Relaxed structures from a DFT study of MoO(OH) adsorbed on Si-terminated hexagonal MoSi2(10-11)

They can include metastable forms and reference structures, such as a clean host or a free molecule. Learned potentials proposed many of the starting structures, and made any amorphous part.

A slab (HMo19O2Si42), relaxed in rev-vdW-DF2 with the first 27 atoms held:
64
Lattice="10.3614 0 0 -1.1248 10.3002 0 0 0 22.5" pbc="T T F"
Si 4.466 0.665 6
Si 9.451 2.389 6.018
Si 7.545 4.098 6
Si 2.169 5.822 6.018
Si 0.262 7.532 6
Si 5.248 9.255 6.018
Si 1.502 1.751 6.596
Si 4.58 5.184 6.596
Si 7.659 8.617 6.596
Si 7.383 1.099 7.139
Mo 5.476 2.832 7.148
Si 0.1 4.532 7.139
Mo 8.555 6.265 7.148
Si 3.179 7.965 7.139
Mo 1.273 9.699 7.148
Mo 9.818 0.487 7.717
Mo 2.536 3.92 7.717
Mo 5.614 7.354 7.717
Si 3.408 1.566 8.296
Mo 8.417 3.292 8.287
Si 6.487 4.999 8.296
Mo 1.134 6.726 8.287
Si -0.796 8.433 8.296
Mo 4.213 10.159 8.287
Si 0.491 2.657 8.839
Si 3.57 6.09 8.839
Si 6.649 9.524 8.839
Si 1.391 0.369 9.364
Si 6.356 2.112 9.418
Si 4.463 3.807 9.395
Si 9.454 5.53 9.427
Si 7.556 7.228 9.367
Si 2.155 8.976 9.42
Si 8.762 1.47 10.069
Si 1.493 4.898 10.065
Si 4.541 8.339 10.054
Mo 2.357 2.543 10.472
Si 7.391 4.232 10.543
Mo 8.481 9.413 10.517
Si 4.278 0.821 10.594
Mo 5.419 5.985 10.552
Si 0.082 7.705 10.569
Mo 6.7 0.202 11.084
Mo 9.811 3.591 11.198
Mo 2.491 7.039 11.167
Mo 5.277 3.045 11.642
Mo 8.367 6.463 11.607
Mo 1.062 9.925 11.599
Si 6.465 8.143 11.739
Si 0.321 1.249 11.779
Si 3.356 4.662 11.82
Si 7.701 2.326 12.243
Si 0.396 5.839 12.22
Si 3.435 9.271 12.282
Si 6.561 4.993 12.739
Si 4.445 6.987 12.735
Si 3.204 1.699 12.82
Si 1.506 3.403 12.844
Si -0.865 8.584 12.816
Si 7.482 10.188 12.888
Mo 5.32 9.148 13.856
O 4.88 7.313 14.333
H 5.355 1.166 14.426
O 5.885 0.405 14.755

A slab (HMo19O2Si42), relaxed in rev-vdW-DF2 with the first 27 atoms held:
64
Lattice="10.3614 0 0 -1.1248 10.3002 0 0 0 22.5" pbc="T T F"
Si 4.466 0.665 6
Si 9.451 2.389 6.018
Si 7.545 4.098 6
Si 2.169 5.822 6.018
Si 0.262 7.532 6
Si 5.248 9.255 6.018
Si 1.502 1.751 6.596
Si 4.58 5.184 6.596
Si 7.659 8.617 6.596
Si 7.383 1.099 7.139
Mo 5.476 2.832 7.148
Si 0.1 4.532 7.139
Mo 8.555 6.265 7.148
Si 3.179 7.965 7.139
Mo 1.273 9.699 7.148
Mo 9.818 0.487 7.717
Mo 2.536 3.92 7.717
Mo 5.614 7.354 7.717
Si 3.408 1.566 8.296
Mo 8.417 3.292 8.287
Si 6.487 4.999 8.296
Mo 1.134 6.726 8.287
Si -0.796 8.433 8.296
Mo 4.213 10.159 8.287
Si 0.491 2.657 8.839
Si 3.57 6.09 8.839
Si 6.649 9.524 8.839
Si 1.38 0.363 9.391
Si 6.363 2.108 9.428
Si 4.46 3.801 9.373
Si 9.435 5.519 9.427
Si 7.539 7.243 9.373
Si 2.159 9.009 9.421
Si 8.783 1.49 10.086
Si 1.465 4.908 10.122
Si 4.555 8.364 10.067
Mo 2.351 2.537 10.472
Mo 5.373 5.986 10.513
Mo 8.535 9.42 10.512
Si 4.275 0.799 10.59
Si 7.338 4.273 10.579
Si 0.023 7.631 10.613
Mo 2.493 7.11 11.1
Mo 6.735 0.204 11.15
Mo 9.797 3.628 11.222
Mo 5.256 3.045 11.606
Mo 8.274 6.477 11.614
Mo 1.126 9.911 11.677
Si 0.329 1.268 11.8
Si 3.357 4.697 11.837
Si 6.311 8.099 11.865
Si 7.661 2.481 12.25
Si 0.197 5.782 12.502
Si 3.677 9.578 12.495
Si 8.737 0.109 12.828
Si 3.218 1.775 12.812
Si 1.525 3.467 12.835
Si 6.26 5.159 12.854
Si 4.501 6.891 13.021
Si 8.803 8.431 12.971
Mo 2.132 7.798 13.317
O 0.099 8.979 13.572
O 0.899 6.332 13.905
H 0.021 9.697 14.233

A slab (HMo19O2Si42), relaxed in rev-vdW-DF2 with the first 27 atoms held:
64
Lattice="10.3614 0 0 -1.1248 10.3002 0 0 0 22.5" pbc="T T F"
Si 4.466 0.665 6
Si 9.451 2.389 6.018
Si 7.545 4.098 6
Si 2.169 5.822 6.018
Si 0.262 7.532 6
Si 5.248 9.255 6.018
Si 1.502 1.751 6.596
Si 4.58 5.184 6.596
Si 7.659 8.617 6.596
Si 7.383 1.099 7.139
Mo 5.476 2.832 7.148
Si 0.1 4.532 7.139
Mo 8.555 6.265 7.148
Si 3.179 7.965 7.139
Mo 1.273 9.699 7.148
Mo 9.818 0.487 7.717
Mo 2.536 3.92 7.717
Mo 5.614 7.354 7.717
Si 3.408 1.566 8.296
Mo 8.417 3.292 8.287
Si 6.487 4.999 8.296
Mo 1.134 6.726 8.287
Si -0.796 8.433 8.296
Mo 4.213 10.159 8.287
Si 0.491 2.657 8.839
Si 3.57 6.09 8.839
Si 6.649 9.524 8.839
Si 1.376 0.373 9.378
Si 6.367 2.126 9.41
Si 4.472 3.807 9.381
Si 9.452 5.514 9.415
Si 7.551 7.226 9.398
Si 2.146 8.977 9.406
Si 1.488 4.892 10.046
Si 4.516 8.348 10.031
Si 8.769 1.451 10.065
Mo 2.354 2.554 10.481
Mo 5.451 6.015 10.5
Si 4.277 0.84 10.566
Si 7.365 4.254 10.602
Si 0.065 7.662 10.58
Mo 8.478 9.354 10.592
Mo 6.667 0.249 11.091
Mo 2.485 7.051 11.124
Mo 9.804 3.564 11.176
Mo 5.264 3.073 11.631
Mo 1.112 9.928 11.587
Mo 8.376 6.443 11.674
Si 6.34 8.224 11.747
Si 3.299 4.678 11.849
Si 0.277 1.199 11.868
Si 7.68 2.353 12.228
Si 0.443 5.734 12.203
Si 3.507 9.257 12.229
Si 3.248 1.73 12.828
Si 4.402 6.907 12.846
Si 1.478 3.389 12.866
Si 5.913 5.096 12.932
Si -0.55 8.752 12.924
Si 7.495 10.253 12.919
O 7.366 5.776 13.461
Mo 7.745 7.904 13.729
O 7.359 7.627 15.572
H 7.304 6.734 15.96

A slab (HMo19O2Si42), relaxed in rev-vdW-DF2 with the first 27 atoms held:
64
Lattice="10.3614 0 0 -1.1248 10.3002 0 0 0 22.5" pbc="T T F"
Si 4.466 0.665 6
Si 9.451 2.389 6.018
Si 7.545 4.098 6
Si 2.169 5.822 6.018
Si 0.262 7.532 6
Si 5.248 9.255 6.018
Si 1.502 1.751 6.596
Si 4.58 5.184 6.596
Si 7.659 8.617 6.596
Si 7.383 1.099 7.139
Mo 5.476 2.832 7.148
Si 0.1 4.532 7.139
Mo 8.555 6.265 7.148
Si 3.179 7.965 7.139
Mo 1.273 9.699 7.148
Mo 9.818 0.487 7.717
Mo 2.536 3.92 7.717
Mo 5.614 7.354 7.717
Si 3.408 1.566 8.296
Mo 8.417 3.292 8.287
Si 6.487 4.999 8.296
Mo 1.134 6.726 8.287
Si -0.796 8.433 8.296
Mo 4.213 10.159 8.287
Si 0.491 2.657 8.839
Si 3.57 6.09 8.839
Si 6.649 9.524 8.839
Si 1.39 0.369 9.367
Si 6.361 2.092 9.418
Si 4.466 3.808 9.377
Si 9.437 5.554 9.436
Si 7.537 7.237 9.385
Si 2.162 8.959 9.423
Si 8.753 1.487 10.109
Si 1.478 4.923 10.077
Si 4.577 8.35 10.083
Mo 2.314 2.561 10.506
Mo 5.46 5.987 10.496
Mo 8.499 9.416 10.482
Si 4.262 0.824 10.565
Si 7.325 4.221 10.561
Si 0.067 7.701 10.585
Mo 6.708 0.209 11.19
Mo 9.792 3.642 11.162
Mo 2.526 7.052 11.174
Mo 5.226 3.022 11.622
Mo 1.058 9.897 11.593
Mo 8.359 6.531 11.702
Si 0.313 1.246 11.815
Si 6.458 8.175 11.834
Si 3.274 4.661 11.87
Si 3.467 9.31 12.239
Si 0.496 5.995 12.33
Si 7.655 2.461 12.379
Si 8.792 0.094 12.844
Si 3.219 1.663 12.818
Si 4.555 6.945 12.836
Si 9.37 8.674 12.837
Si 1.471 3.389 12.922
Si 5.852 5 12.913
O 7.457 5.432 13.359
Mo 9.242 4.559 13.494
O -0.491 4.598 15.282
H 0.38 4.364 15.646

A slab (HMo19O2Si42), relaxed in rev-vdW-DF2 with the first 27 atoms held:
64
Lattice="10.3614 0 0 -1.1248 10.3002 0 0 0 22.5" pbc="T T F"
Si 4.466 0.665 6
Si 9.451 2.389 6.018
Si 7.545 4.098 6
Si 2.169 5.822 6.018
Si 0.262 7.532 6
Si 5.248 9.255 6.018
Si 1.502 1.751 6.596
Si 4.58 5.184 6.596
Si 7.659 8.617 6.596
Si 7.383 1.099 7.139
Mo 5.476 2.832 7.148
Si 0.1 4.532 7.139
Mo 8.555 6.265 7.148
Si 3.179 7.965 7.139
Mo 1.273 9.699 7.148
Mo 9.818 0.487 7.717
Mo 2.536 3.92 7.717
Mo 5.614 7.354 7.717
Si 3.408 1.566 8.296
Mo 8.417 3.292 8.287
Si 6.487 4.999 8.296
Mo 1.134 6.726 8.287
Si -0.796 8.433 8.296
Mo 4.213 10.159 8.287
Si 0.491 2.657 8.839
Si 3.57 6.09 8.839
Si 6.649 9.524 8.839
Si 1.395 0.378 9.357
Si 6.355 2.112 9.424
Si 4.466 3.803 9.384
Si 9.447 5.525 9.418
Si 7.562 7.23 9.355
Si 2.16 8.972 9.436
Si 8.76 1.476 10.072
Si 1.495 4.917 10.084
Si 4.558 8.335 10.086
Mo 2.356 2.557 10.462
Mo 5.43 5.995 10.486
Mo 8.488 9.412 10.505
Si 4.269 0.823 10.62
Si 7.363 4.25 10.597
Si 0.103 7.691 10.553
Mo 6.702 0.182 11.09
Mo 9.796 3.618 11.179
Mo 2.529 7.04 11.227
Mo 5.267 3.055 11.63
Mo 8.37 6.455 11.586
Mo 1.02 9.947 11.592
Si 0.269 1.257 11.824
Si 3.394 4.687 11.831
Si 6.525 8.13 11.769
Si 0.406 5.838 12.238
Si 7.668 2.354 12.254
Si 3.333 9.312 12.352
Si 3.208 1.748 12.821
Si 1.446 3.393 12.811
Si 6.33 5.156 12.816
Si 4.593 6.874 12.843
Si -0.886 8.528 12.759
Si 8.602 0.019 12.855
Mo 5.619 8.996 13.907
O 3.847 9.635 13.957
O 6.538 8.479 15.467
H 7.478 8.616 15.671

A slab (HMo19O2Si42), relaxed in rev-vdW-DF2 with the first 27 atoms held:
64
Lattice="10.3614 0 0 -1.1248 10.3002 0 0 0 22.5" pbc="T T F"
Si 4.466 0.665 6
Si 9.451 2.389 6.018
Si 7.545 4.098 6
Si 2.169 5.822 6.018
Si 0.262 7.532 6
Si 5.248 9.255 6.018
Si 1.502 1.751 6.596
Si 4.58 5.184 6.596
Si 7.659 8.617 6.596
Si 7.383 1.099 7.139
Mo 5.476 2.832 7.148
Si 0.1 4.532 7.139
Mo 8.555 6.265 7.148
Si 3.179 7.965 7.139
Mo 1.273 9.699 7.148
Mo 9.818 0.487 7.717
Mo 2.536 3.92 7.717
Mo 5.614 7.354 7.717
Si 3.408 1.566 8.296
Mo 8.417 3.292 8.287
Si 6.487 4.999 8.296
Mo 1.134 6.726 8.287
Si -0.796 8.433 8.296
Mo 4.213 10.159 8.287
Si 0.491 2.657 8.839
Si 3.57 6.09 8.839
Si 6.649 9.524 8.839
Si 1.381 0.366 9.391
Si 6.369 2.108 9.429
Si 4.467 3.805 9.37
Si 9.429 5.516 9.422
Si 7.536 7.24 9.381
Si 2.162 9.005 9.431
Si 8.787 1.488 10.081
Si 1.472 4.897 10.09
Si 4.56 8.357 10.077
Mo 2.351 2.541 10.482
Mo 5.373 5.99 10.517
Mo 8.537 9.42 10.504
Si 4.288 0.82 10.574
Si 7.34 4.27 10.591
Si 0.016 7.639 10.556
Mo 2.464 7.097 11.149
Mo 6.748 0.196 11.156
Mo 9.797 3.623 11.21
Mo 5.265 3.043 11.605
Mo 8.293 6.473 11.618
Mo 1.119 9.943 11.697
Si 0.307 1.263 11.81
Si 3.367 4.693 11.824
Si 6.343 8.095 11.869
Si 7.674 2.458 12.251
Si 0.254 5.791 12.402
Si 3.692 9.608 12.467
Si 3.251 1.773 12.816
Si 1.517 3.423 12.819
Si 8.767 0.052 12.851
Si 6.261 5.154 12.862
Si 9.011 8.435 12.933
Si 4.504 6.878 13.011
Mo 2.115 7.97 13.316
O 0.233 8.86 13.384
O 0.875 6.242 14.027
H 1.404 5.496 14.387
